Relaxed structures from a DFT study of these cases:
- rutile TiO2 with 4 Al for Ti and 2 O vacancies in 16 formula units; lowest arrangement found, stress-free
- anatase TiO2 with 4 Al for Ti and 2 O vacancies in 16 formula units; lowest arrangement found, stress-free
- α-PbO2-type TiO2 with 4 Al for Ti and 2 O vacancies in 16 formula units; lowest arrangement found, stress-free
- brookite TiO2 with 4 Al for Ti and 2 O vacancies in 16 formula units; lowest arrangement found, stress-free
- corundum Al2O3; stress-free

They can include metastable forms, forms that only their symmetry keeps from distorting, and reference structures, such as a clean host or a free molecule. Many lattices were held, and may come from another functional. Learned potentials proposed many of the starting structures, and made any amorphous part.

A crystal, started in the rutile structure (4 Al, 30 O and 12 Ti atoms), loosely relaxed in PBEsol with the lattice free:
46
Lattice="4.4531 4.4384 5.852 4.4575 4.4345 -5.8525 -4.6951 4.6762 -5.849" pbc="T T T"
O 0.589 8.266 -10.23
Al -0.25 9.056 -8.752
O 1.104 10.436 -8.811
O -1.561 7.689 -8.688
O 0.718 8.212 -7.363
Ti 2.124 6.89 -7.331
Ti 2.096 11.15 -7.304
O -3.318 5.93 -5.952
O -1.566 7.648 -5.956
Ti -0.184 8.951 -5.904
O 2.933 12.207 -5.855
O 1.165 5.927 -5.839
O 2.962 7.653 -5.815
O 1.137 10.455 -5.818
Ti 4.215 4.702 -5.668
O 5.323 8.019 -4.527
Ti -2.309 6.67 -4.417
O 3.493 9.837 -4.416
O 0.865 3.587 -4.26
O -0.981 5.398 -4.349
Ti 1.961 6.884 -4.338
O 0.606 8.249 -4.344
Ti 2.212 11.162 -4.295
O 3.452 5.411 -4.245
Ti 4.578 8.76 -3.133
O -1.485 3.21 -2.964
Al -0.117 4.55 -2.851
O 1.167 5.977 -2.862
O 2.913 7.742 -2.862
O -1.549 7.764 -2.93
O 5.634 10.355 -2.929
O 1.146 10.375 -2.828
Al 1.94 2.458 -1.476
O 0.716 3.713 -1.461
O 3.601 5.285 -1.495
O -1.071 5.437 -1.463
Ti 2.33 6.524 -1.455
O 5.182 8.132 -1.458
Al -0.118 4.552 -0.072
O 1.164 5.982 -0.056
O 2.897 7.754 -0.062
Ti 4.564 8.763 0.204
O 3.47 5.396 1.325
Ti 1.872 6.973 1.416
Ti 4.212 4.701 2.746
O 3.513 5.348 4.394

A crystal, started in the rutile structure (4 Al, 30 O and 12 Ti atoms), loosely relaxed in PBEsol with the lattice free:
46
Lattice="4.4507 4.4494 5.866 4.4561 4.4313 -5.8563 -4.6765 4.6569 -5.8521" pbc="T T T"
O 0.601 8.293 -10.23
O -1.555 7.713 -8.689
Ti 2.072 6.821 -7.371
O 0.725 8.216 -7.375
Ti 2.004 11.244 -7.315
O -1.561 7.646 -5.957
Ti 4.225 8.989 -5.955
O -3.312 5.95 -5.949
Ti -0.127 8.927 -5.89
O 1.172 5.928 -5.821
O 2.91 7.645 -5.787
O 2.93 12.224 -5.842
Ti 4.193 4.741 -5.669
O 5.307 8.039 -4.515
O -0.985 5.408 -4.362
Ti -2.286 6.691 -4.424
O 0.868 3.607 -4.255
O 3.424 5.458 -4.259
Al 1.989 6.859 -4.326
O 0.629 8.24 -4.342
O 3.48 9.872 -4.348
Ti 2.187 11.237 -4.28
Ti 4.532 8.753 -3.115
O 5.772 5.805 -2.953
O -1.473 3.231 -2.947
Al 4.424 4.431 -2.9
Al -0.102 4.61 -2.89
O 1.172 5.997 -2.878
O 2.923 7.748 -2.882
O 5.622 10.37 -2.915
O 1.166 10.405 -2.815
Al 1.963 2.451 -1.47
O 0.723 3.725 -1.475
O 3.591 5.303 -1.476
O -1.088 5.474 -1.5
Ti 2.315 6.539 -1.491
O 5.215 8.127 -1.446
O 2.91 7.805 -0.07
O 5.826 5.813 0.033
O 1.173 6.042 -0.039
Ti 4.595 8.817 0.209
O 3.485 5.418 1.34
Ti 1.927 7.056 1.401
Ti 4.247 4.696 2.73
O 3.116 3.118 2.925
O 3.522 5.366 4.393

A crystal, started in the rutile structure (4 Al, 30 O and 12 Ti atoms), loosely relaxed in PBEsol with the lattice free:
46
Lattice="4.4781 4.4372 5.8677 4.4618 4.4548 -5.8687 -4.6653 4.6418 -5.8812" pbc="T T T"
O 0.637 8.268 -10.277
O 1.17 10.431 -8.858
Al -0.164 9.068 -8.794
O -1.495 7.695 -8.723
Ti 2.159 6.852 -7.362
O 0.758 8.199 -7.407
Ti 2.133 11.19 -7.381
O -3.254 5.869 -5.961
O -1.494 7.633 -5.955
O 1.208 5.878 -5.864
O 2.985 7.665 -5.852
Ti -0.059 8.994 -5.95
Al 4.305 9.082 -5.904
O 1.188 10.447 -5.877
O 2.98 12.214 -5.909
Ti 4.223 4.685 -5.669
O 5.328 8.052 -4.55
Ti -2.234 6.623 -4.455
O -0.919 5.377 -4.434
Ti 1.971 6.82 -4.389
O 0.647 8.24 -4.379
O 3.502 9.899 -4.421
Ti 2.159 11.268 -4.355
O 0.915 3.576 -4.27
O 3.489 5.422 -4.248
Ti 4.594 8.786 -3.138
O -1.435 3.2 -2.962
O -1.499 7.741 -2.97
O 5.711 10.367 -2.963
Al -0.077 4.546 -2.946
O 1.212 5.965 -2.873
O 2.924 7.761 -2.894
O 1.209 10.344 -2.871
Ti 1.978 2.477 -1.466
O 3.634 5.302 -1.506
O -1.033 5.444 -1.506
Ti 2.405 6.592 -1.473
O 5.204 8.159 -1.476
O 0.736 3.73 -1.449
O 1.21 6.005 -0.084
O 3.019 7.746 -0.049
Al 4.624 8.747 0.165
O 3.499 5.4 1.314
Ti 1.971 6.955 1.396
Ti 4.229 4.684 2.731
O 3.602 5.335 4.402

A crystal, started in the rutile structure (4 Al, 30 O and 12 Ti atoms), loosely relaxed in PBEsol with the lattice free:
46
Lattice="4.48 4.431 5.8583 4.4561 4.4539 -5.8575 -4.6862 4.6601 -5.876" pbc="T T T"
O 0.614 8.269 -10.281
O 0.739 8.15 -7.469
Ti 2.35 6.562 -7.368
Ti 0.014 8.875 -6.066
Ti 4.099 9.23 -6.069
Al 4.446 4.459 -5.852
O 1.237 5.888 -5.891
O 3.027 7.641 -5.872
O 2.9 12.194 -5.893
O 3.493 5.352 -4.456
O 0.821 3.645 -4.398
O -0.939 5.376 -4.399
Ti -2.165 6.656 -4.414
Ti 2.034 6.724 -4.411
O 0.657 8.207 -4.372
O 3.496 9.851 -4.39
O -1.409 3.124 -2.988
Al -0.078 4.497 -2.979
Ti 4.285 4.611 -2.97
O 5.774 5.932 -3.01
O 5.787 10.219 -2.992
O 3.057 3.084 -2.893
O 1.255 5.868 -2.915
O 3.05 7.626 -2.929
Al 0.006 8.882 -2.773
Ti 4.122 9.212 -2.73
O -1.083 5.502 -1.63
O 0.725 3.679 -1.48
Ti 6.587 6.897 -1.504
Ti 1.987 2.338 -1.424
O 3.612 5.309 -1.406
Ti 2.119 6.799 -1.422
O 5.222 8.135 -1.445
O 0.781 8.122 -1.346
O 3.383 9.936 -1.324
O 5.804 5.782 -0.01
Al 4.399 8.929 0.042
O 1.305 1.4 0.079
O 3.039 3.188 0.058
O 1.292 5.796 0.061
O 3.057 7.57 0.076
Ti 6.578 6.764 1.465
Ti 1.894 7.001 1.478
O 3.131 3.205 2.873
O 5.756 5.742 2.928
O 3.66 5.257 4.374

A crystal, started in the rutile structure (Al2Ti6O15), loosely relaxed in PBEsol with the lattice free:
{"group": "C2/c", "cell": {"a": 11.678, "b": 13.265, "c": 8.587, "beta": 132.71}, "sites": [["Al", "8f", 0.1228, 0.1292, 0.7511], ["O", "4e", 0, 0.037, 0.75], ["O", "4e", 0, 0.2229, 0.75], ["O", "4e", 0, 0.4678, 0.25], ["O", "8f", 0.0208, 0.1314, 0.0527], ["O", "8f", 0.0284, 0.3714, 0.5495], ["O", "8f", 0.2202, 0.1309, 0.4486], ["O", "8f", 0.2252, 0.3736, 0.9468], ["O", "8f", 0.2379, 0.0214, 0.7502], ["O", "8f", 0.2476, 0.2839, 0.2447], ["Ti", "4e", 0, 0.0968, 0.25], ["Ti", "4e", 0, 0.3608, 0.75], ["Ti", "8f", 0.1417, 0.4005, 0.2489], ["Ti", "8f", 0.2417, 0.1448, 0.2405]]}

A crystal, started in the rutile structure (Al2Ti6O15), relaxed in PBEsol with the lattice free:
{"group": "C2/m", "cell": {"a": 12.587, "b": 11.693, "c": 9.122, "beta": 133.4}, "sites": [["Al", "8j", 0.2465, 0.3787, 0.7424], ["O", "4i", 0.1494, 0.5, 0.5548], ["O", "4i", 0.1571, 0.5, 0.0624], ["O", "4i", 0.1608, 0, 0.0719], ["O", "8j", 0.0918, 0.1192, 0.7321], ["O", "8j", 0.0974, 0.3721, 0.7474], ["O", "8j", 0.1032, 0.3746, 0.2557], ["O", "8j", 0.1042, 0.1194, 0.2631], ["O", "8j", 0.1456, 0.2373, 0.0425], ["O", "8j", 0.1598, 0.2512, 0.5682], ["Ti", "4i", 0.0078, 0.5, 0.2783], ["Ti", "4i", 0.026, 0, 0.8043], ["Ti", "8j", 0.0208, 0.2462, 0.2911], ["Ti", "8j", 0.2226, 0.358, 0.1973]]}

A crystal, started in the rutile structure (Al2Ti6O15), relaxed in r2SCAN+rVV10 with the lattice free:
{"group": "C2/m", "cell": {"a": 12.56, "b": 11.722, "c": 9.088, "beta": 133.5}, "sites": [["Al", "8j", 0.2466, 0.3791, 0.7426], ["O", "4i", 0.1487, 0.5, 0.5552], ["O", "4i", 0.1565, 0.5, 0.0613], ["O", "4i", 0.1601, 0, 0.0716], ["O", "8j", 0.0912, 0.119, 0.7307], ["O", "8j", 0.0986, 0.3721, 0.7491], ["O", "8j", 0.1037, 0.3748, 0.2562], ["O", "8j", 0.1054, 0.1194, 0.2648], ["O", "8j", 0.1451, 0.2369, 0.0423], ["O", "8j", 0.1597, 0.2524, 0.5685], ["Ti", "4i", 0.0067, 0.5, 0.2771], ["Ti", "4i", 0.0246, 0, 0.8027], ["Ti", "8j", 0.0203, 0.2463, 0.2904], ["Ti", "8j", 0.2227, 0.3579, 0.1973]]}

A crystal, started in the rutile structure (Al2Ti6O15), relaxed in LDA with the lattice free:
{"group": "C2/m", "cell": {"a": 12.482, "b": 11.628, "c": 9.016, "beta": 133.54}, "sites": [["Al", "8j", 0.2466, 0.3789, 0.7425], ["O", "4i", 0.1485, 0.5, 0.554], ["O", "4i", 0.1566, 0.5, 0.0615], ["O", "4i", 0.1602, 0, 0.0708], ["O", "8j", 0.0917, 0.1193, 0.7311], ["O", "8j", 0.0984, 0.3718, 0.7489], ["O", "8j", 0.1028, 0.3748, 0.2547], ["O", "8j", 0.105, 0.1192, 0.2643], ["O", "8j", 0.1442, 0.2365, 0.0403], ["O", "8j", 0.1602, 0.2512, 0.5686], ["Ti", "4i", 0.0059, 0.5, 0.2749], ["Ti", "4i", 0.0246, 0, 0.8012], ["Ti", "8j", 0.0196, 0.2463, 0.2885], ["Ti", "8j", 0.2227, 0.3576, 0.1972]]}

A crystal, started in the columbite structure (4 Al, 30 O and 12 Ti atoms), loosely relaxed in PBEsol with the lattice free:
46
Lattice="4.7156 5.6071 0.0987 4.4272 -5.3684 0.0481 -0.1586 -0.0452 -9.757" pbc="T T T"
O 2.963 -3.384 -9.358
O 3.361 -0.71 -9.371
Al 1.656 -0.885 -9.278
O 7.869 -0.481 -9.282
O 3.175 2.06 -9.307
Al 4.202 0.675 -8.632
Ti 6.776 -1.757 -8.481
Ti 4.178 -4.308 -8.44
O 0.823 -0.615 -7.763
O 5.442 -0.475 -7.694
O 5.495 -3.206 -7.581
O 3.429 0.695 -6.946
O 3.386 3.44 -6.933
O 7.916 0.987 -6.778
Ti 2.145 1.774 -6.091
Ti 4.668 4.535 -6.087
Ti 4.704 -0.515 -5.965
Al 6.935 1.819 -5.589
O 6.034 3.4 -5.473
O 1 0.587 -5.286
O 5.691 -1.96 -5.238
O 5.588 0.785 -5.133
O 3.431 -0.587 -4.513
O 8.003 -0.517 -4.451
O 3.296 2.121 -4.484
O 3.282 -3.318 -4.376
Ti 6.808 -1.658 -3.684
Ti 2.306 -1.751 -3.642
Ti 4.56 -4.413 -3.513
Ti 4.491 1.123 -3.399
O 0.928 -0.698 -2.891
O 5.53 -0.52 -2.806
O 5.81 2.233 -2.775
O 5.69 -3.296 -2.705
O 3.227 -2.011 -2.05
O 3.329 3.37 -2.052
O 3.466 0.707 -1.951
O 8.051 0.842 -1.928
Ti 4.404 4.605 -1.269
Ti 4.536 -0.952 -1.24
Al 2.273 1.897 -1.129
Ti 6.732 1.942 -0.998
O 5.759 3.542 -0.412
O 5.756 -1.999 -0.341
O 1.118 0.615 -0.315
O 5.552 0.776 -0.298

A crystal, started in the columbite structure (4 Al, 30 O and 12 Ti atoms), loosely relaxed in PBEsol with the lattice free:
46
Lattice="4.74 5.6372 0.0537 4.3608 -5.3234 0.0978 -0.1635 0.0395 -9.7565" pbc="T T T"
O 3.26 -0.508 -9.378
O 3.171 2.212 -9.268
O 7.82 -0.27 -9.233
O 2.767 -3.11 -9.02
Al 1.897 -1.514 -8.918
Ti 4.156 0.82 -8.583
Ti 4.151 -4.254 -8.372
Ti 6.734 -1.487 -8.406
O 0.917 -0.642 -7.748
O 5.432 -0.413 -7.573
O 5.418 -3.162 -7.539
O 3.461 3.523 -6.95
O 3.439 0.732 -6.815
O 7.949 1.005 -6.724
Ti 4.709 4.612 -6.104
Ti 2.058 1.853 -6.04
Al 4.684 -0.401 -5.9
Al 6.962 1.833 -5.505
O 6.108 3.479 -5.444
O 5.667 -1.825 -5.216
O 1.001 0.644 -5.24
O 5.577 0.878 -5.07
O 3.5 -0.513 -4.464
O 3.289 2.19 -4.466
O 8.022 -0.37 -4.382
O 3.27 -3.272 -4.266
Ti 2.352 -1.656 -3.701
Ti 6.787 -1.551 -3.677
Al 4.438 -4.445 -3.503
Ti 4.522 1.191 -3.47
O 0.965 -0.622 -2.875
O 5.543 -0.432 -2.76
O 5.592 -3.19 -2.682
O 5.783 2.289 -2.715
O 3.368 3.493 -2.057
O 3.182 -1.978 -1.972
O 3.49 0.737 -1.949
O 8.058 0.98 -1.905
Ti 4.49 -0.895 -1.307
Ti 4.523 4.683 -1.305
Ti 2.112 1.88 -1.214
Ti 6.724 1.99 -1.111
O 5.755 3.589 -0.419
O 0.994 0.71 -0.332
O 5.583 0.828 -0.259
O 5.685 -1.864 -0.243

A crystal, started in the columbite structure (4 Al, 30 O and 12 Ti atoms), loosely relaxed in PBEsol with the lattice free:
46
Lattice="4.736 5.6362 0.0559 4.3607 -5.3256 0.0962 -0.1642 0.0361 -9.7576" pbc="T T T"
O 3.279 -0.507 -9.408
O 3.187 2.206 -9.271
O 7.818 -0.266 -9.224
O 2.759 -3.117 -9.021
Al 1.926 -1.477 -8.933
Al 4.164 0.789 -8.6
Ti 4.145 -4.25 -8.362
Ti 6.784 -1.571 -8.426
O 0.912 -0.643 -7.746
O 5.403 -0.366 -7.674
O 5.403 -3.142 -7.527
O 3.41 0.775 -6.913
O 3.44 3.539 -6.929
O 7.946 1.007 -6.716
Ti 4.708 4.617 -6.09
Ti 2.095 1.816 -6.046
Ti 4.698 -0.419 -5.933
Al 6.996 1.878 -5.517
O 6.103 3.476 -5.444
O 5.679 -1.843 -5.209
O 1 0.648 -5.233
O 5.599 0.883 -5.111
O 3.449 -0.486 -4.468
O 3.318 2.186 -4.479
O 8.003 -0.386 -4.377
O 3.289 -3.259 -4.263
Ti 2.327 -1.674 -3.634
Ti 6.808 -1.564 -3.601
Al 4.457 -4.413 -3.478
Ti 4.512 1.206 -3.417
O 0.961 -0.602 -2.865
O 5.527 -0.413 -2.778
O 5.626 -3.175 -2.672
O 5.798 2.311 -2.731
O 3.39 3.505 -2.052
O 3.202 -1.954 -1.985
O 3.481 0.761 -1.957
O 8.049 0.994 -1.894
Ti 4.482 -0.872 -1.25
Ti 4.523 4.722 -1.264
Ti 2.126 1.88 -1.158
Ti 6.692 1.968 -1.048
O 5.773 3.609 -0.427
O 5.711 -1.861 -0.251
O 0.98 0.709 -0.325
O 5.529 0.855 -0.268

A crystal, started in the columbite structure (Al2Ti6O15), relaxed in PBEsol with the lattice free:
{"group": "P-1", "cell": {"a": 6.873, "b": 7.427, "c": 9.73, "alpha": 90.92, "beta": 91.37, "gamma": 100.85}, "sites": [["Al", "2i", 0.3798, 0.5912, 0.1699], ["Al", "2i", 0.4199, 0.0253, 0.1332], ["O", "2i", 0.0448, 0.6715, 0.2839], ["O", "2i", 0.0552, 0.1714, 0.4651], ["O", "2i", 0.0695, 0.676, 0.7897], ["O", "2i", 0.0712, 0.1863, 0.9669], ["O", "2i", 0.1734, 0.0444, 0.2031], ["O", "2i", 0.1744, 0.0509, 0.7122], ["O", "2i", 0.1778, 0.5515, 0.5442], ["O", "2i", 0.1796, 0.5519, 0.0485], ["O", "2i", 0.312, 0.4336, 0.3011], ["O", "2i", 0.3262, 0.941, 0.4582], ["O", "2i", 0.333, 0.9453, 0.9589], ["O", "2i", 0.3702, 0.4634, 0.8192], ["O", "2i", 0.4406, 0.8207, 0.2192], ["O", "2i", 0.4448, 0.3241, 0.5368], ["O", "2i", 0.456, 0.8326, 0.7176], ["Ti", "2i", 0.0656, 0.3898, 0.3864], ["Ti", "2i", 0.078, 0.9, 0.8742], ["Ti", "2i", 0.079, 0.9032, 0.3592], ["Ti", "2i", 0.1049, 0.4126, 0.8842], ["Ti", "2i", 0.4105, 0.0989, 0.6123], ["Ti", "2i", 0.4307, 0.6139, 0.6352]]}

A crystal, started in the columbite structure (Al2Ti6O15), loosely relaxed in r2SCAN+rVV10 with the lattice free:
{"group": "P-1", "cell": {"a": 6.885, "b": 7.374, "c": 9.736, "alpha": 90.91, "beta": 91.41, "gamma": 100.91}, "sites": [["Al", "2i", 0.381, 0.59, 0.168], ["Al", "2i", 0.4193, 0.0254, 0.1329], ["O", "2i", 0.0434, 0.6705, 0.2852], ["O", "2i", 0.0555, 0.1712, 0.4638], ["O", "2i", 0.0702, 0.6758, 0.7906], ["O", "2i", 0.071, 0.1849, 0.9662], ["O", "2i", 0.1745, 0.0451, 0.2034], ["O", "2i", 0.1749, 0.0528, 0.7128], ["O", "2i", 0.1783, 0.5533, 0.5438], ["O", "2i", 0.1808, 0.5525, 0.0484], ["O", "2i", 0.3122, 0.4336, 0.2996], ["O", "2i", 0.326, 0.9397, 0.4592], ["O", "2i", 0.3342, 0.9453, 0.959], ["O", "2i", 0.3711, 0.4638, 0.8205], ["O", "2i", 0.439, 0.8197, 0.2183], ["O", "2i", 0.4435, 0.3246, 0.5378], ["O", "2i", 0.456, 0.834, 0.7175], ["Ti", "2i", 0.0663, 0.3918, 0.3851], ["Ti", "2i", 0.0791, 0.9021, 0.8754], ["Ti", "2i", 0.08, 0.9048, 0.3602], ["Ti", "2i", 0.1058, 0.4144, 0.8835], ["Ti", "2i", 0.4105, 0.0971, 0.6142], ["Ti", "2i", 0.4317, 0.6137, 0.6338]]}

A crystal, started in the columbite structure (Al2Ti6O15), loosely relaxed in LDA with the lattice free:
{"group": "P-1", "cell": {"a": 6.841, "b": 7.287, "c": 9.662, "alpha": 90.94, "beta": 91.23, "gamma": 100.65}, "sites": [["Al", "2i", 0.3799, 0.5886, 0.1683], ["Al", "2i", 0.4203, 0.0274, 0.1333], ["O", "2i", 0.0452, 0.6696, 0.2859], ["O", "2i", 0.0552, 0.17, 0.4638], ["O", "2i", 0.0694, 0.1828, 0.9646], ["O", "2i", 0.0705, 0.6746, 0.7914], ["O", "2i", 0.174, 0.0518, 0.7131], ["O", "2i", 0.1749, 0.0467, 0.2039], ["O", "2i", 0.1782, 0.552, 0.5427], ["O", "2i", 0.1787, 0.5506, 0.0486], ["O", "2i", 0.3118, 0.4311, 0.3008], ["O", "2i", 0.3263, 0.9397, 0.4589], ["O", "2i", 0.3337, 0.9446, 0.9591], ["O", "2i", 0.37, 0.4653, 0.8191], ["O", "2i", 0.4403, 0.8199, 0.2187], ["O", "2i", 0.4443, 0.3268, 0.5394], ["O", "2i", 0.4549, 0.8348, 0.7152], ["Ti", "2i", 0.065, 0.3924, 0.3839], ["Ti", "2i", 0.0786, 0.904, 0.8763], ["Ti", "2i", 0.0809, 0.9067, 0.3612], ["Ti", "2i", 0.1045, 0.4159, 0.8817], ["Ti", "2i", 0.4096, 0.096, 0.6147], ["Ti", "2i", 0.4302, 0.6114, 0.632]]}

A crystal, started in the brookite structure (4 Al, 30 O and 12 Ti atoms), loosely relaxed in PBEsol with the lattice free:
46
Lattice="-0.0358 5.4697 5.1068 0.0957 5.4415 -5.0769 -9.237 -0.0505 0.1176" pbc="T T T"
Al -0.997 4.962 -4.445
O -8.975 6.258 -3.994
O -4.381 6.297 -3.372
Ti -5.807 5.107 -2.992
O -2.003 4.872 -2.811
O -2.417 7.634 -2.593
O -6.604 3.378 -2.347
O -6.986 6.151 -2.161
Ti -3.175 5.871 -1.934
Ti -1.091 3.296 -1.835
Ti -1.027 8.837 -1.799
O -4.599 4.665 -1.564
O -9.054 7.385 -1.507
O -9.081 1.939 -1.438
O -4.377 1.957 -0.911
O -0.092 4.725 -0.935
Ti -5.666 3.184 -0.622
Ti -8.065 5.967 -0.466
Al -6.061 8.689 -0.386
O -2.119 3.464 -0.174
O -2.337 0.731 -0.122
O -2.552 6.202 -0.142
O -1.893 8.965 -0.144
O -6.715 4.872 0.243
O -4.542 8.222 0.207
O -7.011 2.112 0.309
O -6.5 10.289 0.333
O -7.195 7.563 0.357
Al -2.955 7.794 0.635
Ti -3.296 2.216 0.741
Ti -1.217 4.995 0.756
O -4.69 3.515 0.97
O -9.174 6.294 1.08
O -0.054 3.635 1.588
O -0.036 9.099 1.679
Ti -8.139 2.142 1.897
Ti -5.915 4.714 1.991
Ti -8.011 7.715 2.018
O -2.024 4.974 2.422
O -2.482 7.634 2.358
O -4.546 5.347 2.821
O -7.13 6.087 2.842
O -6.634 3.332 2.967
Al -3.114 6.226 3.344
O -9.224 4.684 4.314
Ti -7.962 6.001 4.5

A crystal, started in the brookite structure (4 Al, 30 O and 12 Ti atoms), loosely relaxed in PBEsol with the lattice free:
46
Lattice="-0.0517 5.4608 5.0874 0.0902 5.449 -5.075 -9.2269 -0.0323 0.1269" pbc="T T T"
Ti -0.973 5.007 -4.438
O -8.938 6.29 -3.953
O -4.4 6.274 -3.33
Ti -5.838 5.089 -2.937
O -2.031 4.823 -2.754
O -2.405 7.576 -2.579
O -6.567 3.328 -2.319
O -7.018 6.103 -2.09
Ti -3.201 5.849 -1.894
Ti -1.074 8.749 -1.811
Ti -1.006 3.335 -1.738
O -4.616 4.655 -1.503
O -9.015 7.373 -1.466
O -9.03 1.917 -1.39
O -4.395 1.928 -0.855
O -0.082 4.719 -0.902
Ti -5.715 3.196 -0.604
Al -8.046 6.022 -0.472
Al -6.083 8.647 -0.371
O -2.383 0.652 -0.152
O -2.094 3.395 -0.115
O -2.56 6.16 -0.115
O -1.869 8.853 -0.143
O -4.497 8.287 0.107
O -6.75 4.819 0.258
O -6.971 2.078 0.373
O -7.156 7.462 0.354
O -6.529 10.245 0.361
Al -2.991 7.738 0.68
Ti -3.373 2.242 0.758
Ti -1.193 4.997 0.776
O -4.692 3.485 1.04
O -9.151 6.274 1.102
O -0.021 3.603 1.626
O 0.003 9.059 1.702
Ti -5.929 4.816 1.901
Ti -8.03 2.244 2.03
Ti -8.041 7.626 2.005
O -4.52 5.772 2.26
O -2.047 4.908 2.448
O -2.435 7.653 2.371
O -7.114 6.045 2.897
O -6.605 3.35 2.965
Al -3.144 6.256 3.258
O -9.217 4.664 4.328
Ti -7.936 6.017 4.555

A crystal, started in the brookite structure (4 Al, 30 O and 12 Ti atoms), loosely relaxed in PBEsol with the lattice free:
46
Lattice="-0.0366 5.4641 5.0916 0.1057 5.4561 -5.0832 -9.2363 -0.0581 0.1273" pbc="T T T"
Ti -1.09 4.813 -4.266
O -9.128 6.22 -3.999
Ti -5.941 4.67 -3.092
O -2.473 7.552 -2.73
O -1.986 4.88 -2.636
O -4.547 5.296 -2.296
O -7.098 6.028 -2.196
O -6.668 3.259 -2.126
Ti -1.11 3.264 -1.814
Al -3.111 6.145 -1.762
Ti -1.116 8.666 -1.784
O -9.076 1.874 -1.508
O -9.101 7.303 -1.387
O -4.413 7.36 -0.865
O -9.171 4.607 -0.728
Ti -5.749 8.578 -0.588
Ti -7.905 5.979 -0.502
Al -6.134 3.153 -0.405
O -1.939 3.385 -0.158
O -2.612 0.637 -0.131
O -2.383 6.095 -0.109
O -2.119 8.809 -0.133
O -4.587 2.646 0.084
O -6.718 10.281 0.247
O -6.546 4.756 0.33
O -7.243 2.032 0.386
O -7.031 7.532 0.391
Al -3.023 2.223 0.618
Ti -1.039 5.001 0.676
Ti -3.396 7.646 0.786
O -4.716 8.92 1.013
O -9.031 6.239 1.143
O -0.02 9.016 1.616
O -0.108 3.548 1.712
O -4.497 6.255 1.737
Ti -8.085 2.144 2.029
Al -8.022 7.583 2.037
Ti -5.916 5.067 2.125
O -2.148 4.779 2.346
O -2.511 7.561 2.505
O -6.726 3.323 2.774
O -7.092 6.138 2.906
Ti -3.303 5.817 3.22
O -4.73 4.62 3.555
O -0.198 4.651 4.156
Ti -8.215 5.936 4.607

A crystal, started in the brookite structure (4 Al, 30 O and 12 Ti atoms), loosely relaxed in PBEsol with the lattice free:
46
Lattice="-0.0426 5.4574 5.0857 0.1049 5.4581 -5.0866 -9.2314 -0.0525 0.1319" pbc="T T T"
Ti -1.035 4.737 -4.325
O -9.067 6.157 -4.042
Al -5.968 4.6 -3.114
O -2.477 7.511 -2.811
O -1.935 4.807 -2.698
O -7.025 5.952 -2.258
O -6.668 3.217 -2.206
O -4.562 5.163 -2.203
Ti -1.039 3.184 -1.853
Ti -3.157 6.061 -1.769
Ti -1.049 8.615 -1.824
O -9.027 1.801 -1.535
O -9.056 7.228 -1.442
O -4.389 7.376 -0.854
O -9.119 4.55 -0.773
Ti -7.836 5.906 -0.566
Ti -5.763 8.604 -0.581
Al -6.095 3.102 -0.521
O -2.55 0.573 -0.177
O -1.891 3.335 -0.206
O -2.079 8.739 -0.189
O -2.362 6.009 -0.082
O -4.552 2.556 -0.035
O -7.183 1.985 0.343
O -6.494 4.688 0.283
O -6.989 7.47 0.336
O -6.688 10.206 0.29
Al -2.992 2.171 0.525
Ti -0.958 4.92 0.66
Ti -3.415 7.669 0.792
O -4.694 8.93 1.037
O -8.965 6.172 1.107
O 0.009 8.932 1.561
O -0.056 3.472 1.666
O -4.465 6.216 1.692
Ti -8.005 2.062 1.993
Al -7.949 7.538 2.008
Ti -5.868 5.014 2.077
O -2.096 4.713 2.319
O -2.475 7.505 2.483
O -6.689 3.269 2.765
O -7.044 6.063 2.883
Ti -3.257 5.766 3.171
O -4.695 4.583 3.514
O -0.136 4.562 4.114
Ti -8.14 5.867 4.589

A crystal, started in the brookite structure (4 Al, 30 O and 12 Ti atoms), loosely relaxed in PBEsol with the lattice free:
46
Lattice="-0.0452 5.4699 5.0854 0.0748 5.4586 -5.0735 -9.2296 -0.0249 0.1074" pbc="T T T"
Ti -1.158 4.908 -4.304
O -9.154 6.242 -3.99
Ti -5.915 4.745 -3.155
O -4.5 5.619 -2.712
O -2.438 7.581 -2.724
O -2.016 4.864 -2.625
O -7.098 6.027 -2.2
O -6.584 3.333 -2.091
Ti -1.141 3.272 -1.844
Al -3.111 6.18 -1.797
Ti -1.126 8.668 -1.725
O -9.1 1.897 -1.499
O -9.085 7.34 -1.388
O -4.418 7.345 -0.886
O -9.172 4.616 -0.756
Ti -5.686 8.631 -0.664
Ti -7.866 5.95 -0.514
Al -6.129 3.203 -0.35
O -1.936 3.363 -0.16
O -2.617 0.633 -0.121
O -2.408 6.057 -0.13
O -2.123 8.79 -0.111
O -4.564 2.72 0.087
O -6.748 10.277 0.242
O -7.023 7.553 0.335
O -7.235 2.035 0.365
O -6.538 4.805 0.388
Al -3.036 2.221 0.641
Ti -1.078 4.949 0.657
Ti -3.471 7.571 0.818
O -4.736 8.901 1.006
O -9.046 6.259 1.108
O -0.04 9.028 1.629
O -0.089 3.555 1.709
O -4.523 6.239 1.732
Ti -8.084 2.19 2.035
Ti -8.016 7.617 1.996
Al -5.932 5.036 2.122
O -2.147 4.774 2.346
O -2.52 7.541 2.504
O -6.709 3.357 2.723
O -7.11 6.127 2.92
Ti -3.33 5.8 3.199
O -4.758 4.629 3.524
O -0.202 4.67 4.169
Ti -8.14 5.963 4.541
